Relaxed point defects in MnP4 (C2/c)

Each is one defect in a periodic cell, named by the atoms that it adds and removes. Nearby atoms may have rearranged, and its site needn't be the most stable one. Unless it was free, the lattice is the bulk crystal's, which may come from another functional.

Nb in place of one Mn atom (Mn23NbP96, charge -1, atomic moments summing to 0.9 μB), loosely relaxed in r2SCAN:
120
Lattice="5.2374 -7.6261 0.0014 5.2374 7.6261 0.0014 -1.8409 0 21.6801" pbc="T T T"
P 5.968 -3.405 0.769
P 0.729 -0.87 0.787
P 5.969 1.674 0.79
P 2.798 -3.502 1.046
P 8.032 -0.961 1.042
P 2.787 1.586 1.055
Mn 4.333 -1.927 1.479
Mn 9.558 0.605 1.487
Mn 4.335 3.143 1.503
P 5.918 -5.465 1.595
P 5.933 -0.4 1.599
P 5.934 4.681 1.605
P 7.921 -3.003 1.779
P 2.689 -0.465 1.775
P 7.921 2.081 1.789
P 4.653 -2.456 3.631
P 9.887 0.099 3.638
P 6.604 -5.035 3.662
P 6.605 0.049 3.652
P 4.649 2.635 3.667
P 6.616 5.135 3.656
Mn 2.995 -1.024 3.882
Mn 8.209 1.529 3.906
Mn 3.003 4.092 3.883
P 4.514 -4.532 4.298
P 4.538 0.53 4.333
P 4.541 5.639 4.316
P 1.423 0.579 4.53
P 6.641 -1.928 4.632
P 6.635 3.177 4.654
P 3.011 3.232 6.063
P 2.923 -1.889 6.163
P 8.107 0.624 6.163
P 4.907 -4.437 6.474
P 5.085 0.546 6.496
P 4.997 5.648 6.509
Mn 6.584 -1.027 6.898
Nb 1.343 1.581 6.877
Mn 6.577 4.114 6.909
P 4.928 2.651 7.145
P 2.892 -5.029 7.168
P 4.878 -2.409 7.161
P -0.451 0.049 7.191
P 3.062 0.013 7.21
P 2.939 5.109 7.163
P 1.63 -3.018 9.047
P 6.864 -0.501 9.045
P 3.605 -5.511 9.227
P 1.642 2.053 9.172
P 3.602 4.648 9.229
P 3.65 -0.43 9.277
Mn 5.211 3.125 9.333
Mn 5.223 -1.981 9.351
Mn -0.062 0.556 9.389
P 6.757 -3.538 9.832
P 1.513 -0.98 9.789
P 6.745 1.55 9.777
P 3.575 -3.439 10.057
P 8.809 -0.896 10.06
P 3.6 1.65 10.108
P 5.05 -1.695 11.661
P -0.193 0.856 11.653
P 5.047 3.401 11.654
P 1.88 -1.581 11.919
P 7.114 0.954 11.919
P 1.891 3.517 11.961
Mn 3.408 -3.153 12.386
Mn 8.642 -0.612 12.4
Mn 3.422 1.935 12.412
P 5.015 -4.693 12.474
P 5.014 0.391 12.475
P 5.009 5.479 12.467
P 6.994 -2.081 12.692
P 1.757 0.461 12.667
P 6.996 2.998 12.659
P 5.685 -5.141 14.524
P 3.726 -2.649 14.538
P 5.688 -0.057 14.526
P 8.965 -0.103 14.545
P 5.686 5.026 14.517
P 3.728 2.438 14.551
Mn 2.052 -4.087 14.782
Mn 7.291 -1.534 14.802
Mn 2.053 0.999 14.792
P 3.613 -5.633 15.184
P 3.611 -0.549 15.182
P 3.611 4.538 15.188
P 5.717 -3.173 15.522
P 0.481 -0.632 15.516
P 5.716 1.911 15.522
P 2.002 -3.173 17.01
P 7.239 -0.63 17.021
P 2.002 1.911 17.015
P 4.106 -5.623 17.345
P 4.105 -0.539 17.343
P 4.106 4.546 17.346
Mn 5.663 -4.073 17.747
Mn 0.424 -1.53 17.745
Mn 5.66 1.013 17.747
P 2.033 -5.135 18.009
P 3.994 -2.638 17.989
P -1.244 -0.096 17.993
P 2.033 -0.05 18.011
P 3.993 2.447 17.995
P 2.034 5.032 18.014
P 0.723 -2.074 19.862
P 5.96 0.471 19.864
P 0.72 3.011 19.865
P 2.71 -4.675 20.052
Mn 4.311 -3.138 20.139
Mn -0.925 -0.6 20.148
P 2.708 0.408 20.056
P 2.709 5.49 20.059
Mn 4.311 1.943 20.151
P 5.842 -1.57 20.599
P 0.605 0.97 20.609
P 5.845 3.511 20.605
P 2.674 -1.666 20.863
P 7.911 0.876 20.868
P 2.67 3.416 20.876

Nb in place of one Mn atom (Mn23NbP96, charge +1, atomic moments summing to 0.9 μB), loosely relaxed in r2SCAN:
120
Lattice="5.2374 -7.6261 0.0014 5.2374 7.6261 0.0014 -1.8409 0 21.6801" pbc="T T T"
P 5.959 -3.415 0.786
P 0.725 -0.874 0.787
P 5.958 1.668 0.787
P 2.791 -3.511 1.048
P 8.026 -0.968 1.054
P 2.789 1.574 1.058
Mn 4.321 -1.942 1.516
Mn 9.559 0.6 1.509
Mn 4.323 3.139 1.516
P 5.922 -5.487 1.598
P 5.921 -0.408 1.598
P 5.929 4.674 1.595
P 7.91 -3.013 1.79
P 2.675 -0.467 1.796
P 7.911 2.074 1.782
P 6.589 -5.03 3.644
P 6.592 0.055 3.64
P 6.602 5.137 3.638
P 4.638 -2.445 3.671
P 9.87 0.091 3.65
P 4.634 2.637 3.673
Mn 2.971 -1.009 3.926
Mn 8.195 1.538 3.909
Mn 2.965 4.069 3.912
P 4.518 -4.542 4.315
P 4.526 0.541 4.326
P 4.523 5.603 4.276
P 6.634 -1.911 4.638
P 1.389 0.633 4.633
P 6.628 3.176 4.636
P 2.928 -1.909 6.148
P 8.117 0.649 6.074
P 2.926 3.175 6.153
P 5.016 5.607 6.429
P 5.022 -4.524 6.479
P 5.031 0.553 6.493
Mn 6.588 -0.997 6.89
P -0.362 0.087 6.873
Mn 1.355 1.535 6.863
Mn 6.592 4.087 6.904
P 2.938 -5.026 7.143
P 4.913 -2.435 7.139
P 4.915 2.652 7.145
P 2.963 0.043 7.164
P 2.956 5.147 7.157
P 1.643 -3.016 9.034
P 6.859 -0.469 9.02
P 1.774 2.162 8.971
P 3.676 -0.391 9.227
Nb 0.032 0.601 9.165
P 3.621 4.704 9.229
P 3.496 -5.398 9.26
Mn 5.214 -1.952 9.318
Mn 5.223 3.154 9.325
P 6.771 -3.505 9.777
P 6.695 1.565 9.798
P 1.653 -1.047 9.897
P 3.573 -3.387 10.091
P 8.736 -0.924 10.104
P 3.631 1.689 10.061
P 5.057 -1.681 11.663
P 5.054 3.416 11.658
P -0.202 0.877 11.757
P 7.104 0.962 11.939
P 1.883 3.498 11.915
P 1.904 -1.595 12.01
Mn 3.418 -3.147 12.4
Mn 8.636 -0.613 12.408
Mn 3.418 1.942 12.375
P 5.029 -4.679 12.502
P 5.01 0.395 12.48
P 5.01 5.478 12.488
P 6.996 -2.091 12.676
P 1.768 0.47 12.697
P 6.997 3.004 12.675
P 5.685 -0.063 14.533
P 3.734 2.435 14.549
P 5.688 5.023 14.54
P 5.699 -5.13 14.552
P 3.73 -2.655 14.57
P 8.961 -0.112 14.565
Mn 2.057 -4.091 14.787
Mn 7.29 -1.549 14.79
Mn 2.064 1.007 14.797
P 3.616 -5.637 15.194
P 3.613 -0.551 15.196
P 3.612 4.53 15.193
P 5.718 -3.172 15.548
P 0.48 -0.633 15.532
P 5.719 1.905 15.529
P 1.999 -3.178 17.031
P 7.236 -0.636 17.03
P 1.999 1.91 17.037
P 4.104 -5.627 17.357
P 4.103 -0.543 17.358
P 4.103 4.539 17.356
Mn 5.657 -4.075 17.761
Mn 0.421 -1.535 17.751
Mn 5.658 1.006 17.753
P 2.031 -5.143 18.018
P 3.989 -2.642 18.004
P -1.248 -0.101 17.999
P 2.03 -0.058 18.021
P 3.99 2.441 18.002
P 2.031 5.026 18.023
P 0.716 -2.079 19.873
P 5.952 0.464 19.876
P 0.715 3.006 19.879
P 2.703 -4.682 20.063
P 2.703 0.402 20.067
P 2.704 5.487 20.067
Mn 4.304 -3.145 20.158
Mn -0.93 -0.604 20.155
Mn 4.305 1.938 20.157
P 5.838 -1.579 20.611
P 0.601 0.963 20.613
P 5.839 3.505 20.608
P 2.666 -1.673 20.878
P 7.905 0.869 20.875
P 2.666 3.412 20.879

Ni in place of one Mn atom (Mn23NiP96, charge -3, atomic moments summing to 3.9 μB), relaxed in r2SCAN:
120
Lattice="5.2374 -7.6261 0.0014 5.2374 7.6261 0.0014 -1.8409 0 21.6801" pbc="T T T"
P 5.984 -3.376 0.782
P 0.741 -0.837 0.786
P 5.975 1.704 0.845
P 8.042 -0.928 1.045
P 2.812 -3.475 1.067
P 2.804 1.612 1.06
Mn 4.354 -1.905 1.508
Mn 9.581 0.635 1.493
Mn 4.335 3.184 1.53
P 5.942 -5.442 1.597
P 5.955 -0.37 1.636
P 5.944 4.721 1.613
P 7.936 -2.964 1.804
P 2.703 -0.431 1.79
P 7.938 2.109 1.813
P 6.642 -4.994 3.643
P 1.41 -2.455 3.65
P 4.682 -2.415 3.672
P 6.649 0.08 3.682
P 9.933 0.126 3.658
P 4.681 2.678 3.692
Mn 3.028 -0.974 3.89
Mn 8.262 1.556 3.913
Mn 3.021 4.123 3.913
P 4.57 -4.512 4.314
P 4.58 0.573 4.346
P 4.582 5.665 4.332
P 1.458 0.669 4.611
P 6.692 3.204 4.641
P 6.683 -1.887 4.668
P 2.986 -1.863 6.123
P 8.245 0.635 6.185
P 3.012 3.204 6.159
P 5.097 -4.52 6.467
P 5.094 0.591 6.519
P 5.1 5.694 6.511
Mn 1.466 1.608 6.718
Mn 6.682 4.133 6.799
Mn 6.628 -0.994 6.918
P 3.001 -5.014 7.148
P 4.939 -2.423 7.115
P 2.992 0.103 7.119
P -0.206 0.166 7.167
P 4.992 2.688 7.17
P 3.018 5.157 7.174
P 1.527 1.989 8.934
P 1.554 -3.081 9.005
P 6.84 -0.513 9.057
P 3.566 -0.432 9.197
P 3.539 -5.496 9.25
Mn 5.17 -1.972 9.3
P 3.557 4.605 9.253
Mn 5.13 3.05 9.431
Ni -0.148 0.491 9.494
P 6.676 -3.608 9.717
P 1.49 -1.059 9.782
P 6.69 1.534 9.793
P 3.515 -3.426 10.046
P 3.469 1.618 10.035
P 8.711 -0.992 10.12
P 5.008 -1.714 11.619
P 4.996 3.359 11.682
P -0.259 0.836 11.766
P 1.84 -1.615 11.918
P 7.075 0.93 11.928
P 1.822 3.458 11.881
Mn 3.373 -3.169 12.383
Mn 8.591 -0.651 12.426
P 4.959 0.357 12.444
Mn 3.347 1.898 12.387
P 4.973 -4.708 12.491
P 4.97 5.44 12.481
P 6.95 -2.128 12.649
P 1.708 0.428 12.684
P 6.956 2.974 12.668
P 5.674 -5.149 14.536
P 3.707 -2.664 14.534
P 5.663 -0.086 14.491
P 3.708 2.409 14.533
P 5.669 5.008 14.527
P 8.935 -0.135 14.557
Mn 2.04 -4.1 14.775
Mn 7.269 -1.584 14.776
Mn 2.036 0.979 14.796
P 3.597 -5.65 15.189
P 3.595 -0.569 15.178
P 3.599 4.505 15.193
P 5.703 -3.187 15.529
P 0.463 -0.652 15.529
P 5.713 1.883 15.483
P 2.002 -3.192 17.01
P 7.257 -0.664 16.992
P 2.027 1.905 17.037
P 4.116 -5.632 17.347
P 4.121 -0.55 17.327
P 4.117 4.502 17.361
Mn 5.718 0.963 17.635
Mn 5.663 -4.076 17.756
Mn 0.431 -1.545 17.752
P 2.036 -5.159 17.994
P 3.99 -2.642 17.987
P -1.24 -0.113 17.983
P 2.047 -0.054 18.024
P 4.039 2.416 18.032
P 2.046 5.016 18.017
P 5.912 0.512 19.832
P 0.716 -2.062 19.88
P 0.711 3.035 19.883
P 2.691 -4.666 20.048
Mn 4.299 -3.118 20.146
Mn -0.932 -0.583 20.148
P 2.703 0.436 20.08
P 2.689 5.517 20.064
Mn 4.256 1.996 20.26
P 5.825 -1.52 20.591
P 0.598 0.992 20.612
P 5.83 3.527 20.633
P 2.667 -1.643 20.885
P 7.882 0.89 20.858
P 2.644 3.462 20.907

Ni in place of one Mn atom (Mn23NiP96, charge -1, atomic moments summing to 1.7 μB), loosely relaxed in r2SCAN:
120
Lattice="5.2374 -7.6261 0.0014 5.2374 7.6261 0.0014 -1.8409 0 21.6801" pbc="T T T"
P 5.987 -3.398 0.784
P 0.748 -0.864 0.796
P 5.987 1.68 0.802
P 2.814 -3.497 1.062
P 8.052 -0.952 1.058
P 2.81 1.589 1.06
Mn 4.352 -1.925 1.504
Mn 9.586 0.613 1.504
Mn 4.351 3.154 1.513
P 5.947 -5.463 1.6
P 5.955 -0.393 1.617
P 5.953 4.689 1.619
P 7.942 -2.992 1.8
P 2.704 -0.454 1.794
P 7.943 2.087 1.804
P 6.638 -5.014 3.644
P 1.401 -2.479 3.666
P 4.677 -2.436 3.667
P 6.64 0.065 3.67
P 9.925 0.111 3.67
P 4.674 2.651 3.686
Mn 3.015 -1.005 3.901
Mn 8.248 1.545 3.92
Mn 3.021 4.1 3.911
P 4.563 -4.528 4.314
P 4.566 0.546 4.331
P 4.576 5.645 4.34
P 1.446 0.651 4.614
P 6.674 -1.903 4.655
P 6.67 3.18 4.666
P 2.949 -1.899 6.147
P 2.975 3.197 6.137
P 8.233 0.621 6.19
P 5.078 -4.53 6.471
P 5.069 0.55 6.496
P 5.071 5.682 6.529
Mn 1.454 1.6 6.724
Mn 6.612 -1.005 6.911
Mn 6.614 4.086 6.915
P 4.925 -2.438 7.127
P 2.97 0.082 7.118
P 4.934 2.652 7.126
P 2.989 -5.036 7.17
P -0.218 0.157 7.174
P 2.995 5.153 7.163
P 1.55 2.012 8.928
P 1.609 -3.035 9.043
P 6.849 -0.503 9.046
P 3.591 -0.407 9.195
P 3.569 4.634 9.231
P 3.563 -5.489 9.265
Mn 5.18 -1.956 9.302
Mn 5.193 3.105 9.319
Ni -0.13 0.507 9.494
P 6.694 -3.586 9.722
P 1.515 -1.009 9.805
P 6.715 1.548 9.773
P 3.505 1.661 10.014
P 3.55 -3.415 10.069
P 8.724 -0.97 10.11
P 5.016 -1.686 11.631
P 5.013 3.385 11.633
P -0.251 0.86 11.768
P 1.853 -1.588 11.932
P 7.08 0.954 11.92
P 1.832 3.484 11.88
Mn 3.38 -3.147 12.389
Mn 8.595 -0.629 12.418
Mn 3.368 1.93 12.369
P 4.983 -4.685 12.494
P 4.972 0.389 12.451
P 4.976 5.462 12.463
P 6.956 -2.102 12.652
P 1.718 0.457 12.681
P 6.964 2.997 12.658
P 5.673 -5.128 14.537
P 3.702 -2.648 14.544
P 5.658 -0.064 14.508
P 3.704 2.433 14.53
P 5.663 5.019 14.517
P 8.934 -0.115 14.551
Mn 2.031 -4.091 14.781
Mn 7.261 -1.554 14.785
Mn 2.036 1.002 14.794
P 3.594 -5.636 15.187
P 3.59 -0.549 15.187
P 3.589 4.529 15.182
P 5.695 -3.17 15.534
P 0.458 -0.638 15.519
P 5.698 1.904 15.51
P 1.992 -3.177 17.015
P 7.228 -0.635 17.016
P 1.991 1.91 17.022
P 4.098 -5.623 17.349
P 4.098 -0.539 17.346
P 4.097 4.542 17.345
Mn 0.418 -1.534 17.746
Mn 5.654 1.011 17.747
Mn 5.655 -4.071 17.755
P 2.027 -5.136 18.015
P 3.986 -2.637 17.997
P -1.25 -0.098 17.994
P 2.027 -0.052 18.018
P 3.987 2.445 17.998
P 2.028 5.031 18.019
P 0.724 -2.071 19.871
P 5.963 0.472 19.87
P 0.723 3.014 19.874
P 2.711 -4.673 20.06
Mn 4.314 -3.135 20.15
Mn -0.924 -0.597 20.15
P 2.711 0.41 20.062
P 2.712 5.493 20.063
Mn 4.314 1.946 20.155
P 5.848 -1.566 20.613
P 0.612 0.974 20.615
P 5.849 3.515 20.617
P 2.678 -1.663 20.878
P 7.916 0.879 20.88
P 2.677 3.421 20.885

Ni in place of one Mn atom (Mn23NiP96, charge +1), relaxed in r2SCAN:
120
Lattice="5.2374 -7.6261 0.0014 5.2374 7.6261 0.0014 -1.8409 0 21.6801" pbc="T T T"
P 5.987 -3.401 0.781
P 0.743 -0.868 0.788
P 5.981 1.679 0.792
P 2.81 -3.503 1.059
P 8.047 -0.955 1.053
P 2.813 1.583 1.054
Mn 4.347 -1.93 1.524
Mn 9.584 0.612 1.523
Mn 4.344 3.156 1.523
P 5.946 -5.473 1.597
P 5.949 -0.392 1.615
P 5.948 4.687 1.614
P 7.94 -2.991 1.792
P 2.701 -0.462 1.787
P 7.935 2.085 1.802
P 6.64 -4.999 3.634
P 1.396 -2.477 3.66
P 4.683 -2.428 3.678
P 6.634 0.073 3.663
P 9.903 0.107 3.671
P 4.679 2.656 3.671
Mn 3.002 -0.992 3.928
Mn 8.252 1.549 3.934
Mn 3.012 4.101 3.925
P 4.56 -4.532 4.324
P 4.562 0.561 4.332
P 4.572 5.647 4.343
P 1.452 0.63 4.541
P 6.671 -1.883 4.66
P 6.669 3.19 4.663
P 2.928 -1.898 6.146
P 3.016 3.271 6.092
P 8.219 0.658 6.175
P 5.019 -4.489 6.485
P 5.055 0.571 6.499
P 5.076 5.678 6.521
Ni 1.445 1.597 6.72
Mn 6.604 -0.973 6.908
Mn 6.605 4.091 6.914
P 4.92 -2.404 7.144
P 4.928 2.666 7.146
P 2.972 -5.028 7.202
P -0.266 0.144 7.244
P 2.996 0.055 7.171
P 2.984 5.187 7.181
P 1.535 1.987 9.026
P 1.617 -3.016 9.053
P 6.845 -0.476 9.057
P 3.586 -0.41 9.242
P 3.584 4.662 9.235
P 3.597 -5.511 9.275
Mn 5.191 -1.955 9.299
Mn 5.191 3.131 9.304
Mn -0.095 0.544 9.437
P 6.706 -3.556 9.726
P 1.475 -0.985 9.812
P 6.72 1.563 9.79
P 3.544 1.667 10.03
P 3.557 -3.425 10.074
P 8.76 -0.908 10.093
P 5.017 -1.693 11.644
P 5.015 3.392 11.646
P -0.228 0.84 11.701
P 1.853 -1.596 11.935
P 7.083 0.951 11.93
P 1.833 3.477 11.889
Mn 3.385 -3.158 12.383
Mn 8.606 -0.626 12.403
Mn 3.375 1.926 12.362
P 4.981 -4.704 12.481
P 4.978 0.384 12.458
P 4.977 5.464 12.471
P 6.964 -2.101 12.645
P 1.726 0.444 12.677
P 6.966 2.993 12.662
P 5.67 -5.147 14.529
P 3.706 -2.659 14.544
P 5.661 -0.073 14.513
P 3.708 2.423 14.534
P 5.665 5.014 14.521
P 8.936 -0.123 14.551
Mn 2.034 -4.096 14.779
Mn 7.264 -1.567 14.776
Mn 2.038 0.992 14.785
P 3.591 -5.646 15.183
P 3.592 -0.559 15.182
P 3.593 4.519 15.18
P 5.696 -3.185 15.524
P 0.459 -0.644 15.519
P 5.701 1.896 15.511
P 1.99 -3.18 17.015
P 7.227 -0.64 17.013
P 1.989 1.904 17.019
P 4.095 -5.629 17.347
P 4.096 -0.546 17.345
P 4.095 4.535 17.345
Mn 5.651 -4.079 17.756
Mn 0.413 -1.538 17.751
Mn 5.652 1.005 17.751
P 2.024 -5.14 18.01
P 3.985 -2.644 17.992
P -1.253 -0.103 17.991
P 2.025 -0.059 18.013
P 3.984 2.438 17.993
P 2.024 5.027 18.012
P 0.719 -2.076 19.87
P 5.958 0.468 19.868
P 0.72 3.01 19.872
P 2.708 -4.678 20.056
P 2.71 0.407 20.058
P 2.709 5.49 20.057
Mn 4.311 -3.14 20.158
Mn -0.927 -0.6 20.157
Mn 4.312 1.943 20.159
P 5.846 -1.57 20.607
P 0.611 0.968 20.608
P 5.848 3.51 20.612
P 2.676 -1.666 20.872
P 7.914 0.877 20.873
P 2.676 3.419 20.874

Ni in place of one Mn atom (Mn23NiP96, charge -2, atomic moments summing to 2.8 μB), loosely relaxed in r2SCAN:
120
Lattice="5.2374 -7.6261 0.0014 5.2374 7.6261 0.0014 -1.8409 0 21.6801" pbc="T T T"
P 6.002 -3.388 0.785
P 0.763 -0.85 0.786
P 6 1.69 0.802
P 2.827 -3.485 1.058
P 8.067 -0.942 1.056
P 2.825 1.602 1.056
Mn 4.371 -1.913 1.494
Mn 9.604 0.627 1.487
Mn 4.367 3.166 1.501
P 5.965 -5.451 1.601
P 5.972 -0.381 1.619
P 5.966 4.709 1.609
P 7.959 -2.981 1.799
P 2.722 -0.441 1.787
P 7.96 2.097 1.795
P 6.661 -5.003 3.648
P 1.427 -2.463 3.65
P 4.698 -2.423 3.665
P 6.661 0.074 3.673
P 9.947 0.12 3.658
P 4.701 2.667 3.682
Mn 3.045 -0.982 3.884
Mn 8.273 1.551 3.898
Mn 3.043 4.113 3.902
P 4.584 -4.518 4.309
P 4.594 0.567 4.34
P 4.598 5.659 4.329
P 1.471 0.66 4.612
P 6.705 3.197 4.636
P 6.696 -1.893 4.661
P 2.993 -1.867 6.124
P 8.252 0.634 6.183
P 3.021 3.201 6.16
P 5.103 -4.521 6.467
P 5.1 0.59 6.517
P 5.106 5.693 6.511
Mn 1.473 1.607 6.719
Mn 6.685 4.13 6.796
Mn 6.635 -0.993 6.916
P 3.005 -5.013 7.145
P 4.943 -2.423 7.116
P 2.998 0.101 7.117
P -0.201 0.166 7.165
P 4.997 2.686 7.171
P 3.022 5.156 7.171
P 1.522 1.992 8.936
P 1.547 -3.082 9.005
P 6.835 -0.509 9.059
P 3.56 -0.429 9.199
P 3.535 -5.494 9.251
Mn 5.164 -1.967 9.305
P 3.552 4.606 9.254
Mn 5.121 3.05 9.435
Ni -0.152 0.492 9.491
P 6.669 -3.601 9.72
P 1.482 -1.056 9.779
P 6.684 1.538 9.794
P 3.507 -3.422 10.048
P 3.46 1.62 10.039
P 8.705 -0.988 10.119
P 4.992 -1.703 11.63
P 4.982 3.365 11.682
P -0.273 0.846 11.765
P 1.823 -1.606 11.919
P 7.061 0.939 11.931
P 1.808 3.47 11.886
Mn 3.354 -3.158 12.395
Mn 8.574 -0.642 12.431
Mn 3.333 1.908 12.401
P 4.956 -4.697 12.49
P 4.945 0.373 12.456
P 4.954 5.448 12.479
P 6.933 -2.115 12.654
P 1.691 0.436 12.686
P 6.939 2.982 12.676
P 5.654 -5.139 14.533
P 3.685 -2.657 14.544
P 5.64 -0.075 14.509
P 3.682 2.422 14.54
P 5.649 5.015 14.526
P 8.917 -0.123 14.556
Mn 2.016 -4.097 14.796
Mn 7.243 -1.564 14.792
Mn 2.016 0.988 14.807
P 3.578 -5.642 15.19
P 3.574 -0.558 15.19
P 3.574 4.521 15.188
P 5.682 -3.179 15.531
P 0.443 -0.644 15.525
P 5.683 1.895 15.512
P 1.985 -3.178 17.017
P 7.222 -0.638 17.013
P 1.984 1.907 17.021
P 4.093 -5.624 17.348
P 4.093 -0.542 17.346
P 4.093 4.541 17.347
Mn 0.414 -1.533 17.748
Mn 5.651 1.009 17.748
Mn 5.651 -4.072 17.755
P 2.024 -5.136 18.017
P 3.983 -2.638 17.997
P -1.254 -0.098 17.993
P 2.025 -0.052 18.02
P 3.984 2.444 17.997
P 2.024 5.032 18.02
P 0.729 -2.068 19.869
P 5.968 0.476 19.868
P 0.729 3.018 19.871
P 2.716 -4.669 20.057
Mn 4.319 -3.131 20.147
Mn -0.917 -0.592 20.144
P 2.716 0.412 20.061
P 2.716 5.498 20.06
Mn 4.319 1.948 20.152
P 5.855 -1.561 20.614
P 0.618 0.981 20.613
P 5.856 3.52 20.617
P 2.685 -1.659 20.877
P 7.924 0.885 20.875
P 2.684 3.427 20.883

Ni in place of one Mn atom (Mn23NiP96, atomic moments summing to 0.7 μB), loosely relaxed in r2SCAN:
120
Lattice="5.2374 -7.6261 0.0014 5.2374 7.6261 0.0014 -1.8409 0 21.6801" pbc="T T T"
P 5.988 -3.399 0.785
P 0.749 -0.865 0.793
P 5.988 1.68 0.796
P 2.816 -3.497 1.056
P 8.053 -0.954 1.054
P 2.814 1.586 1.056
Mn 4.353 -1.927 1.51
Mn 9.587 0.612 1.513
Mn 4.353 3.152 1.517
P 5.95 -5.469 1.596
P 5.955 -0.393 1.611
P 5.954 4.688 1.614
P 7.945 -2.994 1.793
P 2.706 -0.456 1.792
P 7.943 2.088 1.8
P 6.636 -5.012 3.637
P 1.402 -2.48 3.659
P 4.678 -2.437 3.667
P 6.638 0.064 3.662
P 9.918 0.11 3.67
P 4.675 2.65 3.68
Mn 3.014 -1.005 3.907
Mn 8.246 1.544 3.921
Mn 3.016 4.098 3.91
P 4.562 -4.529 4.313
P 4.566 0.546 4.327
P 4.575 5.641 4.334
P 1.446 0.647 4.603
P 6.673 -1.901 4.651
P 6.67 3.18 4.659
P 2.945 -1.903 6.143
P 2.989 3.205 6.124
P 8.21 0.626 6.18
P 5.063 -4.524 6.472
P 5.063 0.549 6.493
P 5.064 5.659 6.52
Mn 1.432 1.592 6.773
Mn 6.607 -1.001 6.908
Mn 6.61 4.082 6.913
P 4.922 -2.435 7.133
P -0.245 0.139 7.139
P 2.974 0.068 7.128
P 4.939 2.646 7.131
P 2.984 -5.037 7.171
P 2.982 5.152 7.171
P 1.588 2.05 8.944
P 1.614 -3.033 9.039
P 6.857 -0.496 9.043
P 3.593 -0.406 9.206
P 3.579 4.633 9.236
P 3.576 -5.48 9.258
Mn 5.185 -1.95 9.302
Mn 5.198 3.11 9.317
Ni -0.112 0.521 9.466
P 6.697 -3.562 9.744
P 1.518 -1.008 9.808
P 6.726 1.55 9.78
P 3.526 1.656 10.03
P 3.56 -3.408 10.076
P 8.734 -0.968 10.112
P 5.015 -1.683 11.637
P 5.015 3.385 11.64
P -0.252 0.86 11.761
P 1.852 -1.588 11.938
P 7.083 0.954 11.925
P 1.831 3.484 11.893
Mn 3.382 -3.146 12.388
Mn 8.6 -0.627 12.41
Mn 3.367 1.928 12.367
P 4.979 -4.686 12.499
P 4.974 0.39 12.455
P 4.976 5.463 12.465
P 6.956 -2.099 12.653
P 1.718 0.455 12.684
P 6.965 2.997 12.661
P 5.67 -5.132 14.541
P 3.7 -2.652 14.549
P 5.656 -0.065 14.512
P 3.703 2.432 14.533
P 5.661 5.019 14.519
P 8.933 -0.116 14.553
Mn 2.027 -4.091 14.78
Mn 7.26 -1.556 14.78
Mn 2.038 1 14.792
P 3.59 -5.637 15.187
P 3.588 -0.553 15.187
P 3.587 4.527 15.181
P 5.694 -3.172 15.536
P 0.456 -0.638 15.519
P 5.696 1.902 15.514
P 1.989 -3.176 17.018
P 7.226 -0.634 17.016
P 1.987 1.911 17.025
P 4.095 -5.623 17.349
P 4.095 -0.54 17.347
P 4.095 4.541 17.344
Mn 0.415 -1.533 17.745
Mn 5.653 1.01 17.749
Mn 5.652 -4.071 17.758
P 2.025 -5.137 18.014
P 3.983 -2.638 17.998
P -1.253 -0.097 17.993
P 2.025 -0.053 18.016
P 3.984 2.444 17.995
P 2.026 5.031 18.017
P 0.723 -2.071 19.869
P 5.961 0.473 19.871
P 0.722 3.014 19.875
P 2.71 -4.673 20.058
P 2.711 0.409 20.06
P 2.711 5.494 20.06
Mn 4.312 -3.136 20.154
Mn -0.924 -0.597 20.151
Mn 4.313 1.946 20.154
P 5.849 -1.567 20.61
P 0.612 0.973 20.612
P 5.848 3.515 20.613
P 2.677 -1.662 20.876
P 7.916 0.88 20.877
P 2.677 3.422 20.88
